Relaxed structures: P-6m2 WC(10-10) on Pm-3m NiAl(110)

7 cells of WC(10-10) on 5 of NiAl(110), with [0001] along [001]; the film is strained by +0.9% and −0.6% in the plane and +0.0% along its normal. The learned potential PET-MAD placed the film on the substrate, for up to three pairs of terminations. DFT then relaxed up to 6 Å on each side of the interface, with the rest of the substrate held and the rest of the film rigid, and the same atoms of each slab alone.

The strained slab of P-6m2 WC(10-10) alone (35 C and 35 W atoms), relaxed in r2SCAN+rVV10:
70
Lattice="2.8572 0 0 0 20.2038 0 0 0 24" pbc="T T F"
C 2.856 0.587 6.69
C 2.856 3.473 6.69
C 2.856 6.359 6.691
C 2.856 9.245 6.69
C 2.856 12.132 6.69
C 2.856 15.018 6.69
C 2.856 17.904 6.69
W 1.427 2.03 7.292
W 1.427 4.916 7.292
W 1.427 7.803 7.292
W 1.427 10.689 7.291
W 1.427 13.575 7.292
W 1.427 16.461 7.292
W 1.427 19.347 7.292
C 2.856 2.03 9.008
C 2.856 4.916 9.008
C 2.856 7.802 9.008
C 2.856 10.688 9.008
C 2.856 13.575 9.008
C 2.856 16.461 9.008
C 2.856 19.347 9.008
W 1.427 0.587 9.832
W 1.427 3.473 9.832
W 1.427 6.359 9.832
W 1.427 9.245 9.832
W 1.427 12.132 9.832
W 1.427 15.018 9.832
W 1.427 17.904 9.832
C 2.856 0.587 11.509
C 2.856 3.473 11.509
C 2.856 6.359 11.509
C 2.856 9.245 11.509
C 2.856 12.132 11.509
C 2.856 15.018 11.509
C 2.856 17.904 11.509
W 1.427 2.03 12.349
W 1.427 4.916 12.349
W 1.427 7.802 12.349
W 1.427 10.689 12.349
W 1.427 13.575 12.349
W 1.427 16.461 12.349
W 1.427 19.347 12.349
C 2.85 2.029 14.019
C 2.85 4.916 14.019
C 2.85 7.802 14.019
C 2.85 10.688 14.019
C 2.85 13.574 14.019
C 2.85 16.461 14.019
C 2.85 19.347 14.019
W 1.426 0.587 14.876
W 1.426 3.473 14.876
W 1.426 6.359 14.876
W 1.426 9.245 14.876
W 1.426 12.132 14.876
W 1.426 15.018 14.876
W 1.426 17.904 14.876
C 2.852 0.586 16.579
C 2.852 3.472 16.579
C 2.852 6.359 16.579
C 2.852 9.245 16.579
C 2.852 12.131 16.579
C 2.852 15.017 16.579
C 2.852 17.904 16.579
W 1.425 2.029 17.306
W 1.425 4.915 17.306
W 1.425 7.802 17.306
W 1.425 10.688 17.306
W 1.425 13.574 17.306
W 1.425 16.46 17.306
W 1.425 19.347 17.306
